Relaxed crystal structures

Ti2Au5As2 (I4/mmm), relaxed in r2SCAN+rVV10:
{"group": "I4/mmm", "cell": {"a": 3.795, "c": 22.616}, "sites": [["Ti", "4e", 0, 0, 0.1974], ["Au", "2a", 0, 0, 0], ["Au", "8g", 0, 0.5, 0.0896], ["As", "4e", 0, 0, 0.3086]]}

Ti2Au5As2 (Pc), relaxed in r2SCAN+rVV10:
{"group": "Pc", "cell": {"a": 54.331, "b": 3.652, "c": 6.318, "beta": 90.57}, "sites": [["As", "2a", 0, 0.2345, 0], ["Ti", "2a", 0.0254, 0.2626, 0.3338], ["As", "2a", 0.0548, 0.2445, 0.6705], ["Ti", "2a", 0.0836, 0.2525, 0.3393], ["As", "2a", 0.1097, 0.249, 0.0082], ["Ti", "2a", 0.1356, 0.2502, 0.677], ["As", "2a", 0.1647, 0.2499, 0.3461], ["Ti", "2a", 0.1939, 0.2502, 0.682], ["As", "2a", 0.2197, 0.2499, 0.0176], ["Ti", "2a", 0.2456, 0.2501, 0.3532], ["As", "2a", 0.2747, 0.2496, 0.6892], ["Ti", "2a", 0.3038, 0.2509, 0.3583], ["As", "2a", 0.3297, 0.246, 0.027], ["Ti", "2a", 0.3556, 0.2609, 0.6954], ["As", "2a", 0.3849, 0.2202, 0.3686], ["Ti", "2a", 0.4141, 0.3629, 0.6923], ["Au", "2a", 0.4421, 0.0524, 0.9793], ["Au", "2a", 0.4705, 0.4999, 0.2289], ["Au", "2a", 0.4981, -0.001, 0.9797], ["Au", "2a", 0.5256, 0.5014, 0.2318], ["Au", "2a", 0.5532, 0.0006, 0.9846], ["Au", "2a", 0.5806, 0.4995, 0.2372], ["Au", "2a", 0.6082, -0.0003, 0.9897], ["Au", "2a", 0.6357, 0.5001, 0.2422], ["Au", "2a", 0.6633, 0.0002, 0.9947], ["Au", "2a", 0.6908, 0.5, 0.2471], ["Au", "2a", 0.7184, 0.0001, 0.9995], ["Au", "2a", 0.7459, 0.4999, 0.2521], ["Au", "2a", 0.7734, -0.0002, 1.0047], ["Au", "2a", 0.8009, 0.5004, 0.2573], ["Au", "2a", 0.8284, 0.0004, 1.0098], ["Au", "2a", 0.856, 0.4994, 0.2624], ["Au", "2a", 0.8834, -0.0015, 1.0148], ["Au", "2a", 0.9112, 0.5008, 0.2678], ["Au", "2a", 0.9385, 0.0071, 1.022], ["Au", "2a", 0.9662, 0.4767, 0.2732]]}

Ti2Au5As2 (Cmcm), relaxed in r2SCAN+rVV10:
{"group": "Cmcm", "cell": {"a": 3.667, "b": 112.841, "c": 6.042}, "sites": [["Au", "4c", 0, 0, 0.25], ["Au", "8f", 0.5, 0.0138, -0.0001], ["Au", "4c", 0, 0.0276, 0.25], ["Au", "4c", 0, 0.0276, 0.75], ["Au", "8f", 0.5, 0.0414, 0.0006], ["Au", "4c", 0, 0.0552, 0.25], ["Au", "4c", 0, 0.0551, 0.75], ["Au", "8f", 0.5, 0.069, -0.0023], ["Au", "4c", 0, 0.0825, 0.25], ["Au", "4c", 0, 0.083, 0.75], ["Au", "8f", 0.5, 0.0966, 0.0029], ["Au", "4c", 0, 0.1104, 0.25], ["Au", "4c", 0, 0.1102, 0.75], ["Au", "8f", 0.5, 0.1245, 0.0109], ["Au", "4c", 0, 0.1368, 0.75], ["As", "4c", 0, 0.1433, 0.25], ["Ti", "8f", 0.5, 0.1519, 0.0019], ["As", "4c", 0, 0.1616, 0.75], ["As", "4c", 0.5, 0.1706, 0.25], ["Ti", "8f", 0, 0.1799, -0.0004], ["As", "4c", 0.5, 0.1893, 0.75], ["As", "4c", 0, 0.1987, 0.25], ["Ti", "8f", 0.5, 0.208, 0.0003], ["As", "4c", 0, 0.2173, 0.75], ["As", "4c", 0.5, 0.2267, 0.25], ["Ti", "8f", 0, 0.236, -0.0001], ["As", "4c", 0.5, 0.2453, 0.75]]}

TiAs (P63/mmc), no spin, relaxed in r2SCAN+rVV10:
{"group": "P6_3/mmc", "cell": {"a": 3.657, "c": 6.035}, "sites": [["Ti", "2a", 0, 0, 0], ["As", "2c", "1/3", "2/3", 0.25]]}

Ti2Au5As2 (P21/m), relaxed in r2SCAN+rVV10:
{"group": "P2_1/m", "cell": {"a": 56.506, "b": 3.704, "c": 6.025, "beta": 91.53}, "sites": [["As", "2e", 0.0095, 0.75, 0.2524], ["Ti", "2e", 0.0279, 0.25, 0.007], ["Ti", "2e", 0.0279, 0.25, 0.507], ["As", "2e", 0.0463, 0.75, 0.7616], ["As", "2e", 0.0653, 0.25, 0.2664], ["Ti", "2e", 0.0837, 0.75, 0.0213], ["Ti", "2e", 0.0837, 0.75, 0.5206], ["As", "2e", 0.1021, 0.25, 0.7756], ["As", "2e", 0.1212, 0.75, 0.2803], ["Ti", "2e", 0.1396, 0.25, 0.0346], ["Ti", "2e", 0.1396, 0.25, 0.5353], ["As", "2e", 0.1582, 0.75, 0.7896], ["As", "2e", 0.1769, 0.25, 0.2942], ["Ti", "2e", 0.1958, 0.75, 0.0532], ["Ti", "2e", 0.1958, 0.75, 0.5446], ["As", "2e", 0.2104, 0.25, 0.8025], ["Au", "2e", 0.2361, 0.75, 0.3091], ["Au", "2e", 0.2424, 0.75, 0.8103], ["Au", "2e", 0.2676, 0.25, 0.0753], ["Au", "2e", 0.2676, 0.25, 0.5583], ["Au", "2e", 0.2945, 0.75, 0.3233], ["Au", "2e", 0.2949, 0.75, 0.8237], ["Au", "2e", 0.3223, 0.25, 0.0832], ["Au", "2e", 0.3223, 0.25, 0.5777], ["Au", "2e", 0.3499, 0.75, 0.3376], ["Au", "2e", 0.349, 0.75, 0.8368], ["Au", "2e", 0.3769, 0.25, 0.0918], ["Au", "2e", 0.377, 0.25, 0.5964], ["Au", "2e", 0.4041, 0.75, 0.3508], ["Au", "2e", 0.4043, 0.75, 0.8512], ["Au", "2e", 0.4316, 0.25, 0.1085], ["Au", "2e", 0.4316, 0.25, 0.6071], ["Au", "2e", 0.4591, 0.75, 0.3647], ["Au", "2e", 0.459, 0.75, 0.8647], ["Au", "2e", 0.4863, 0.25, 0.1215], ["Au", "2e", 0.4863, 0.25, 0.6216]]}

Ti2Au5As2 (P-1), relaxed in r2SCAN+rVV10:
{"group": "P-1", "cell": {"a": 54.203, "b": 3.675, "c": 6.317, "alpha": 89.93, "beta": 91.46, "gamma": 88.12}, "sites": [["Ti", "1a", 0, 0, 0], ["Ti", "1g", 0, 0.5, 0.5], ["As", "2i", 0.0281, 0.9865, 0.3403], ["As", "2i", 0.0281, 0.4866, 0.8404], ["Ti", "2i", 0.057, 0.9725, 0.0127], ["Ti", "2i", 0.057, 0.4723, 0.5125], ["As", "2i", 0.083, 0.9587, 0.6844], ["As", "2i", 0.083, 0.4605, 0.1842], ["Ti", "2i", 0.1093, 0.9493, 0.3564], ["Ti", "2i", 0.1094, 0.4441, 0.8561], ["As", "2i", 0.138, 0.9267, 0.028], ["As", "2i", 0.1379, 0.4383, 0.5283], ["Ti", "2i", 0.1673, 0.9309, 0.3691], ["Ti", "2i", 0.1675, 0.4059, 0.8701], ["As", "2i", 0.1926, 0.8911, 0.7054], ["As", "2i", 0.1926, 0.4225, 0.2093], ["Au", "2i", 0.2261, 0.1587, 0.94], ["Au", "2i", 0.227, 0.1154, 0.4384], ["Au", "2i", 0.254, 0.6148, 0.1913], ["Au", "2i", 0.2539, 0.6273, 0.6957], ["Au", "2i", 0.2817, 0.105, 0.9522], ["Au", "2i", 0.281, 0.1072, 0.4508], ["Au", "2i", 0.3096, 0.5927, 0.2004], ["Au", "2i", 0.3095, 0.5913, 0.7167], ["Ti", "2i", 0.3355, 0.0798, 0.9639], ["Au", "2i", 0.3357, 0.0785, 0.4648], ["Au", "2i", 0.362, 0.5667, 0.2096], ["Au", "2i", 0.362, 0.5664, 0.7304], ["Au", "2i", 0.3897, 0.0532, 0.9761], ["Au", "2i", 0.3903, 0.0531, 0.4762], ["Au", "2i", 0.4176, 0.5398, 0.2303], ["Au", "2i", 0.4176, 0.5398, 0.734], ["Au", "2i", 0.4452, 0.0265, 0.9882], ["Au", "2i", 0.4448, 0.0266, 0.4881], ["Au", "2i", 0.4725, 0.5132, 0.2453], ["Au", "2i", 0.4725, 0.5133, 0.7428], ["Au", "1d", 0.5, 0, 0], ["Au", "1f", 0.5, 0, 0.5]]}

Ti2Au5As2 (Cm), relaxed in r2SCAN+rVV10:
{"group": "Cm", "cell": {"a": 13.411, "b": 3.684, "c": 51.264, "beta": 92.11}, "sites": [["Ti", "2a", 0.6157, 0, 0.0554], ["Ti", "2a", 0.2321, 0, 0.1105], ["Ti", "2a", 0.8489, 0, 0.166], ["Ti", "2a", 0.4664, 0, 0.2207], ["Ti", "2a", 0.0837, 0, 0.2754], ["Ti", "2a", 0.7015, 0, 0.3307], ["Ti", "2a", 0.3187, 0, 0.3858], ["Ti", "2a", 0.9334, 0, 0.4378], ["Ti", "2a", 0.8032, 0, 0.0269], ["Ti", "2a", 0.4238, 0, 0.0846], ["Ti", "2a", 0.0403, 0, 0.1381], ["Ti", "2a", 0.6576, 0, 0.1931], ["Ti", "2a", 0.2751, 0, 0.2482], ["Ti", "2a", 0.8926, 0, 0.3031], ["Ti", "2a", 0.5105, 0, 0.3576], ["Ti", "2a", 0.1274, 0, 0.4131], ["As", "2a", 0.4337, 0, 0.0354], ["As", "2a", 0.0586, 0, 0.0877], ["As", "2a", 0.6755, 0, 0.1427], ["As", "2a", 0.292, 0, 0.1979], ["As", "2a", 0.9096, 0, 0.2526], ["As", "2a", 0.5276, 0, 0.3073], ["As", "2a", 0.1448, 0, 0.3627], ["As", "2a", 0.7594, 0, 0.4175], ["As", "2a", 0.1733, 0, 0.0234], ["As", "2a", 0.7888, 0, 0.0783], ["As", "2a", 0.4052, 0, 0.1344], ["As", "2a", 0.0232, 0, 0.1887], ["As", "2a", 0.6405, 0, 0.2436], ["As", "2a", 0.2576, 0, 0.2986], ["As", "2a", 0.8751, 0, 0.3535], ["As", "2a", 0.4942, 0, 0.4078], ["Au", "2a", 0.1016, 0, 0.4679], ["Au", "2a", 0.7623, 0, 0.4692], ["Au", "2a", 0.431, 0, 0.4746], ["Au", "2a", 0.262, 0, 0.5116], ["Au", "2a", 0.5981, 0, 0.512], ["Au", "2a", 0.9294, 0, 0.5158], ["Au", "2a", 0.0907, 0, 0.5542], ["Au", "2a", 0.4226, 0, 0.5564], ["Au", "2a", 0.7567, 0, 0.5534], ["Au", "2a", 0.2471, 0, 0.5951], ["Au", "2a", 0.5813, 0, 0.5959], ["Au", "2a", 0.9132, 0, 0.5972], ["Au", "2a", 0.0706, 0, 0.6375], ["Au", "2a", 0.4029, 0, 0.6382], ["Au", "2a", 0.7372, 0, 0.6369], ["Au", "2a", 0.2295, 0, 0.6785], ["Au", "2a", 0.5629, 0, 0.679], ["Au", "2a", 0.8959, 0, 0.6794], ["Au", "2a", 0.065, 0, 0.7204], ["Au", "2a", 0.3983, 0, 0.7206], ["Au", "2a", 0.7313, 0, 0.72], ["Au", "2a", 0.2468, 0, 0.7615], ["Au", "2a", 0.5807, 0, 0.7619], ["Au", "2a", 0.9137, 0, 0.7619], ["Au", "2a", 0.1024, 0, 0.8034], ["Au", "2a", 0.4349, 0, 0.803], ["Au", "2a", 0.7678, 0, 0.803], ["Au", "2a", 0.2905, 0, 0.8444], ["Au", "2a", 0.625, 0, 0.8451], ["Au", "2a", 0.9573, 0, 0.844], ["Au", "2a", 0.1467, 0, 0.8869], ["Au", "2a", 0.4776, 0, 0.8849], ["Au", "2a", 0.8113, 0, 0.886], ["Au", "2a", 0.3254, 0, 0.9279], ["Au", "2a", 0.6641, 0, 0.9293], ["Au", "2a", 0.9928, 0, 0.9252], ["Au", "2a", 0.8267, 0, 0.9715], ["Au", "2a", 0.1686, 0, 0.9723], ["Au", "2a", 0.4992, 0, 0.9646], ["Au", "2a", -0.0065, 0, 1.0043]]}

Ti2Au5As2 (C2/m), relaxed in r2SCAN+rVV10:
{"group": "C2/m", "cell": {"a": 12.877, "b": 3.529, "c": 7.194, "beta": 83.19}, "sites": [["Ti", "4i", 0.189, 0, 0.3323], ["As", "4i", 0.1639, 0, 0.6846], ["Au", "2a", 0, 0, 0], ["Au", "4i", 0.5272, 0, 0.3195], ["Au", "4i", 0.6676, 0, 0.0044]]}

Ti2Au5As2 (Pmc21), relaxed in r2SCAN+rVV10:
{"group": "Pmc2_1", "cell": {"a": 3.711, "b": 27.802, "c": 6.107}, "sites": [["Ti", "2a", 0, 0.0002, 0.0026], ["Ti", "2a", 0, 0.2236, 0.5], ["Ti", "2b", 0.5, 0.1108, 1.0035], ["Ti", "2b", 0.5, 0.1125, 0.4989], ["Au", "2a", 0, 0.2272, 0.0186], ["Au", "2a", 0, 0.3362, 0.4999], ["Au", "2a", 0, 0.3354, 0.0102], ["Au", "2a", 0, 0.4454, 0.0064], ["Au", "2a", 0, 0.4453, 0.5039], ["Au", "2b", 0.5, 0.2775, 0.2711], ["Au", "2b", 0.5, 0.284, 0.7472], ["Au", "2b", 0.5, 0.3911, 0.2537], ["Au", "2b", 0.5, 0.3907, 0.7562], ["Au", "2b", 0.5, 0.4992, 0.755], ["As", "2a", 0, 0.0756, 0.7508], ["As", "2a", 0, 0.1492, 0.2515], ["As", "2b", 0.5, 0.0364, 0.2533], ["As", "2b", 0.5, 0.1872, 0.7416]]}
